Relaxed crystal structures

K3SrF5 (P-6m2), relaxed in r2SCAN:
{"group": "P-6m2", "cell": {"a": 7.68, "c": 3.509}, "sites": [["K", "3j", 0.4929, 0.5071, 0], ["Sr", "1b", 0, 0, 0.5], ["F", "1d", "1/3", "2/3", 0.5], ["F", "1f", "2/3", "1/3", 0.5], ["F", "3j", 0.1231, 0.8769, 0]]}

K3SrF5 (Cmcm), relaxed in r2SCAN:
{"group": "Cmcm", "cell": {"a": 3.64, "b": 12.443, "c": 15.389}, "sites": [["Sr", "4a", 0, 0, 0], ["K", "8f", 0, 0.2601, 0.1176], ["K", "4c", 0, 0.5056, 0.25], ["F", "4c", 0, 0.1489, 0.25], ["F", "8f", 0, 0.3772, 0.5376], ["F", "8f", 0, 0.0899, 0.636]]}

K3SrF5 (P4/nmm), relaxed in r2SCAN:
{"group": "P4/nmm", "origin": 1, "cell": {"a": 3.749, "c": 22.458}, "sites": [["F", "2a", 0, 0, 0], ["Sr", "2c", 0, 0.5, 0.068], ["F", "2c", 0.5, 0, 0.098], ["F", "2c", 0, 0.5, 0.1966], ["K", "2c", 0.5, 0, 0.2065], ["K", "2c", 0, 0.5, 0.3211], ["F", "2c", 0.5, 0, 0.324], ["F", "2c", 0, 0.5, 0.44], ["K", "2c", 0.5, 0, 0.4412]]}

K3SrF5 (P21/m), relaxed in r2SCAN:
{"group": "P2_1/m", "cell": {"a": 7.28, "b": 3.886, "c": 45.874, "beta": 91.63}, "sites": [["Sr", "2e", 0.4222, 0.25, 0.0372], ["Sr", "2e", 0.9269, 0.75, 0.0366], ["Sr", "2e", 0.7741, 0.25, 0.1078], ["Sr", "2e", 0.2758, 0.75, 0.1139], ["F", "2e", 0.0928, 0.25, 0.018], ["F", "2e", 0.5924, 0.75, 0.018], ["F", "2e", 0.7551, 0.25, 0.055], ["F", "2e", 0.2583, 0.75, 0.0567], ["F", "2e", 0.4396, 0.25, 0.093], ["F", "2e", 0.9424, 0.75, 0.0905], ["F", "2e", 0.0943, 0.25, 0.1282], ["F", "2e", 0.6165, 0.75, 0.1288], ["F", "2e", 0.3133, 0.75, 0.1722], ["F", "2e", 0.8263, 0.75, 0.1859], ["K", "2e", 0.0679, 0.25, 0.1832], ["K", "2e", 0.5757, 0.25, 0.1787], ["K", "2e", 0.3285, 0.75, 0.2382], ["K", "2e", 0.8269, 0.75, 0.2406], ["F", "2e", 0.0839, 0.25, 0.2405], ["F", "2e", 0.5716, 0.25, 0.238], ["F", "2e", 0.3396, 0.75, 0.2966], ["F", "2e", 0.8375, 0.75, 0.298], ["K", "2e", 0.0896, 0.25, 0.2976], ["K", "2e", 0.5874, 0.25, 0.2969], ["K", "2e", 0.3492, 0.75, 0.3551], ["K", "2e", 0.8486, 0.75, 0.3554], ["F", "2e", 0.0996, 0.25, 0.3554], ["F", "2e", 0.5981, 0.25, 0.355], ["F", "2e", 0.3595, 0.75, 0.413], ["F", "2e", 0.8591, 0.75, 0.4132], ["K", "2e", 0.1095, 0.25, 0.4132], ["K", "2e", 0.6091, 0.25, 0.4131], ["K", "2e", 0.3698, 0.75, 0.471], ["K", "2e", 0.8697, 0.75, 0.4711], ["F", "2e", 0.1199, 0.25, 0.4711], ["F", "2e", 0.6196, 0.25, 0.471]]}

K3SrF5 (P21/m), relaxed in r2SCAN:
{"group": "P2_1/m", "cell": {"a": 6.836, "b": 3.936, "c": 49.583, "beta": 89.79}, "sites": [["Sr", "2e", 0.4128, 0.25, 0.0351], ["Sr", "2e", 0.9188, 0.75, 0.0347], ["Sr", "2e", 0.7473, 0.25, 0.1018], ["Sr", "2e", 0.2445, 0.75, 0.109], ["F", "2e", 0.0819, 0.25, 0.0165], ["F", "2e", 0.5846, 0.75, 0.0165], ["F", "2e", 0.7455, 0.25, 0.0527], ["F", "2e", 0.2518, 0.75, 0.0535], ["F", "2e", 0.4069, 0.25, 0.0886], ["F", "2e", 0.9214, 0.75, 0.0854], ["F", "2e", 0.0525, 0.25, 0.1246], ["F", "2e", 0.6112, 0.75, 0.125], ["F", "2e", 0.2609, 0.75, 0.1571], ["K", "2e", 0.0983, 0.25, 0.178], ["K", "2e", 0.5836, 0.75, 0.1784], ["F", "2e", 0.4366, 0.25, 0.2077], ["F", "2e", 0.9119, 0.75, 0.2069], ["K", "2e", 0.7577, 0.25, 0.2373], ["K", "2e", 0.2573, 0.75, 0.2358], ["F", "2e", 0.092, 0.25, 0.2655], ["F", "2e", 0.5881, 0.75, 0.2662], ["K", "2e", 0.4218, 0.25, 0.2951], ["K", "2e", 0.9234, 0.75, 0.2951], ["F", "2e", 0.7561, 0.25, 0.3243], ["F", "2e", 0.2541, 0.75, 0.3245], ["K", "2e", 0.0874, 0.25, 0.3537], ["K", "2e", 0.5877, 0.75, 0.3536], ["F", "2e", 0.4204, 0.25, 0.3829], ["F", "2e", 0.9198, 0.75, 0.383], ["K", "2e", 0.7524, 0.25, 0.4122], ["K", "2e", 0.2526, 0.75, 0.4122], ["F", "2e", 0.0851, 0.25, 0.4415], ["F", "2e", 0.5849, 0.75, 0.4415], ["K", "2e", 0.4174, 0.25, 0.4707], ["K", "2e", 0.9175, 0.75, 0.4707], ["F", "2e", 0.7501, 0.25, 0.5]]}

K3SrF5 (P4/nmm), relaxed in r2SCAN:
{"group": "P4/nmm", "origin": 2, "cell": {"a": 3.873, "c": 87.585}, "sites": [["K", "2c", 0.25, 0.25, 0.1553], ["K", "2c", 0.25, 0.25, 0.2147], ["K", "2c", 0.25, 0.25, 0.2747], ["K", "2c", 0.25, 0.25, 0.3348], ["K", "2c", 0.25, 0.25, 0.3949], ["K", "2c", 0.25, 0.25, 0.4549], ["K", "2c", 0.25, 0.25, 0.515], ["K", "2c", 0.25, 0.25, 0.5751], ["K", "2c", 0.25, 0.25, 0.6352], ["K", "2c", 0.25, 0.25, 0.6953], ["K", "2c", 0.25, 0.25, 0.7554], ["K", "2c", 0.25, 0.25, 0.8158], ["Sr", "2c", 0.25, 0.25, 0.0173], ["Sr", "2c", 0.25, 0.25, 0.0863], ["Sr", "2c", 0.25, 0.25, 0.8796], ["Sr", "2c", 0.25, 0.25, 0.9482], ["F", "2a", 0.75, 0.25, 0], ["F", "2c", 0.25, 0.25, 0.1279], ["F", "2c", 0.25, 0.25, 0.185], ["F", "2c", 0.25, 0.25, 0.2447], ["F", "2c", 0.25, 0.25, 0.3047], ["F", "2c", 0.25, 0.25, 0.3648], ["F", "2c", 0.25, 0.25, 0.4249], ["F", "2c", 0.25, 0.25, 0.485], ["F", "2c", 0.25, 0.25, 0.5451], ["F", "2c", 0.25, 0.25, 0.6051], ["F", "2c", 0.25, 0.25, 0.6652], ["F", "2c", 0.25, 0.25, 0.7253], ["F", "2c", 0.25, 0.25, 0.7856], ["F", "2c", 0.25, 0.25, 0.8474], ["F", "4f", 0.75, 0.25, 0.0345], ["F", "4f", 0.75, 0.25, 0.0691], ["F", "4f", 0.75, 0.25, 0.1034]]}

K3SrF5 (Cm), relaxed in r2SCAN:
{"group": "Cm", "cell": {"a": 11.896, "b": 5.097, "c": 8.218, "beta": 133.07}, "sites": [["K", "2a", 0, 0, 0], ["K", "2a", 0.2015, 0, 0.8076], ["K", "2a", 0.5874, 0, 0.3563], ["Sr", "2a", 0.4041, 0, 0.5784], ["F", "2a", 0.1462, 0, 0.4198], ["F", "2a", 0.3049, 0, 0.2119], ["F", "2a", 0.4666, 0, 0.9311], ["F", "2a", 0.664, 0, 0.7339], ["F", "2a", 0.9061, 0, 0.6087]]}

K3SrF5 (P21/m), relaxed in r2SCAN:
{"group": "P2_1/m", "cell": {"a": 3.914, "b": 5.565, "c": 61.07, "beta": 87.18}, "sites": [["Sr", "2e", 0.2365, 0.25, 0.0175], ["F", "4f", 0.7367, -0.0085, 0.0173], ["Sr", "2e", 0.7101, 0.75, 0.052], ["F", "4f", 0.2098, 0.0086, 0.0523], ["Sr", "2e", 0.1827, 0.25, 0.0875], ["F", "4f", 0.6835, -0.0073, 0.0867], ["Sr", "2e", 0.6614, 0.75, 0.1205], ["F", "4f", 0.1579, 0.0094, 0.1224], ["K", "2e", 0.4624, 0.25, 0.1561], ["F", "2e", 0.5413, 0.75, 0.1591], ["K", "2e", 1.004, 0.75, 0.1869], ["F", "2e", 0.9716, 0.25, 0.1856], ["K", "2e", 0.4645, 0.25, 0.2161], ["F", "2e", 0.4726, 0.75, 0.2169], ["K", "2e", 0.9461, 0.75, 0.2464], ["F", "2e", 0.9436, 0.25, 0.246], ["K", "2e", 0.4218, 0.25, 0.276], ["F", "2e", 0.4225, 0.75, 0.2763], ["K", "2e", 0.8992, 0.75, 0.306], ["F", "2e", 0.8991, 0.25, 0.3059], ["K", "2e", 0.3762, 0.25, 0.3358], ["F", "2e", 0.3763, 0.75, 0.3359], ["K", "2e", 0.8534, 0.75, 0.3657], ["F", "2e", 0.8534, 0.25, 0.3656], ["K", "2e", 0.3305, 0.25, 0.3955], ["F", "2e", 0.3305, 0.75, 0.3955], ["K", "2e", 0.8076, 0.75, 0.4254], ["F", "2e", 0.8076, 0.25, 0.4253], ["K", "2e", 0.2846, 0.25, 0.4552], ["F", "2e", 0.2846, 0.75, 0.4552], ["K", "2e", 0.7615, 0.75, 0.4851], ["F", "2e", 0.7615, 0.25, 0.4851]]}

K3SrF5 (P21/c), relaxed in r2SCAN:
{"group": "P2_1/a", "cell": {"a": 7.284, "b": 3.896, "c": 45.736, "beta": 91.54}, "sites": [["Sr", "4e", 0.1742, -0.0024, 0.037], ["Sr", "4e", 0.5239, 0.0184, 0.1107], ["F", "4e", 0.8423, 0.0011, 0.0181], ["F", "4e", 0.5063, 0.0034, 0.0561], ["F", "4e", 0.1903, -0.0058, 0.0916], ["F", "4e", 0.8536, 0.9798, 0.1279], ["F", "4e", 0.5717, 0.2291, 0.1798], ["K", "4e", 0.8209, 0.7555, 0.1816], ["K", "4e", 0.5812, 0.2493, 0.2385], ["F", "4e", 0.8314, 0.7507, 0.239], ["F", "4e", 0.591, 0.2499, 0.2967], ["K", "4e", 0.841, 0.75, 0.2969], ["K", "4e", 0.6007, 0.25, 0.3548], ["F", "4e", 0.8507, 0.75, 0.3549], ["F", "4e", 0.6104, 0.25, 0.4129], ["K", "4e", 0.8604, 0.75, 0.4129], ["K", "4e", 0.6202, 0.25, 0.471], ["F", "4e", 0.8702, 0.75, 0.471]]}

K3SrF5 (P21/m), relaxed in r2SCAN:
{"group": "P2_1/m", "cell": {"a": 3.884, "b": 5.603, "c": 30.701, "beta": 91.47}, "sites": [["Sr", "2e", 0.2573, 0.25, 0.0362], ["F", "4f", 0.757, -0.0082, 0.0338], ["Sr", "2e", 0.7744, 0.75, 0.1009], ["F", "4f", 0.2733, 0.0105, 0.1052], ["K", "2e", 0.6384, 0.25, 0.1716], ["F", "2e", 0.7104, 0.75, 0.1777], ["K", "2e", 0.2081, 0.75, 0.233], ["F", "2e", 0.1779, 0.25, 0.2303], ["K", "2e", 0.7044, 0.25, 0.2912], ["F", "2e", 0.7129, 0.75, 0.2928], ["K", "2e", 0.2213, 0.75, 0.3517], ["F", "2e", 0.2182, 0.25, 0.3506], ["K", "2e", 0.7315, 0.25, 0.4104], ["F", "2e", 0.7327, 0.75, 0.4112], ["K", "2e", 0.2442, 0.75, 0.4705], ["F", "2e", 0.2437, 0.25, 0.4699]]}

K3SrF5 (P21/m), relaxed in r2SCAN:
{"group": "P2_1/m", "cell": {"a": 7.286, "b": 3.848, "c": 23.235, "beta": 87.33}, "sites": [["Sr", "2e", 0.4051, 0.25, 0.0688], ["Sr", "2e", 0.9091, 0.75, 0.0784], ["F", "2e", 0.081, 0.25, 0.0363], ["F", "2e", 0.5865, 0.75, 0.0346], ["F", "2e", 0.7193, 0.25, 0.1076], ["F", "2e", 0.2379, 0.75, 0.11], ["F", "2e", 0.9174, 0.75, 0.1954], ["F", "2e", 0.4226, 0.75, 0.2214], ["K", "2e", 0.667, 0.25, 0.2164], ["K", "2e", 0.1745, 0.25, 0.2085], ["K", "2e", 0.9015, 0.75, 0.3258], ["K", "2e", 0.3989, 0.75, 0.33], ["F", "2e", 0.6558, 0.25, 0.3299], ["F", "2e", 0.145, 0.25, 0.3255], ["F", "2e", 0.8853, 0.75, 0.4417], ["F", "2e", 0.3816, 0.75, 0.4437], ["K", "2e", 0.6346, 0.25, 0.4429], ["K", "2e", 0.1323, 0.25, 0.4423]]}

K3SrF5 (Cmc21), relaxed in r2SCAN:
{"group": "Cmc2_1", "cell": {"a": 12.672, "b": 7.008, "c": 6.936}, "sites": [["K", "4a", 0, 0.0847, 0], ["K", "8b", 0.2024, 0.22, 0.3256], ["Sr", "4a", 0, 0.4051, 0.6794], ["F", "4a", 0, 0.2698, 0.3359], ["F", "8b", 0.1242, 0.42, 0.9803], ["F", "8b", 0.1279, 0.127, 0.6839]]}

K3SrF5 (Cmc21), relaxed in r2SCAN+rVV10:
{"group": "Cmc2_1", "cell": {"a": 12.612, "b": 6.949, "c": 6.876}, "sites": [["K", "4a", 0, 0.0852, 0], ["K", "8b", 0.2024, 0.2201, 0.3247], ["Sr", "4a", 0, 0.4043, 0.6809], ["F", "4a", 0, 0.2692, 0.3369], ["F", "8b", 0.125, 0.4199, 0.9819], ["F", "8b", 0.1283, 0.1257, 0.6843]]}
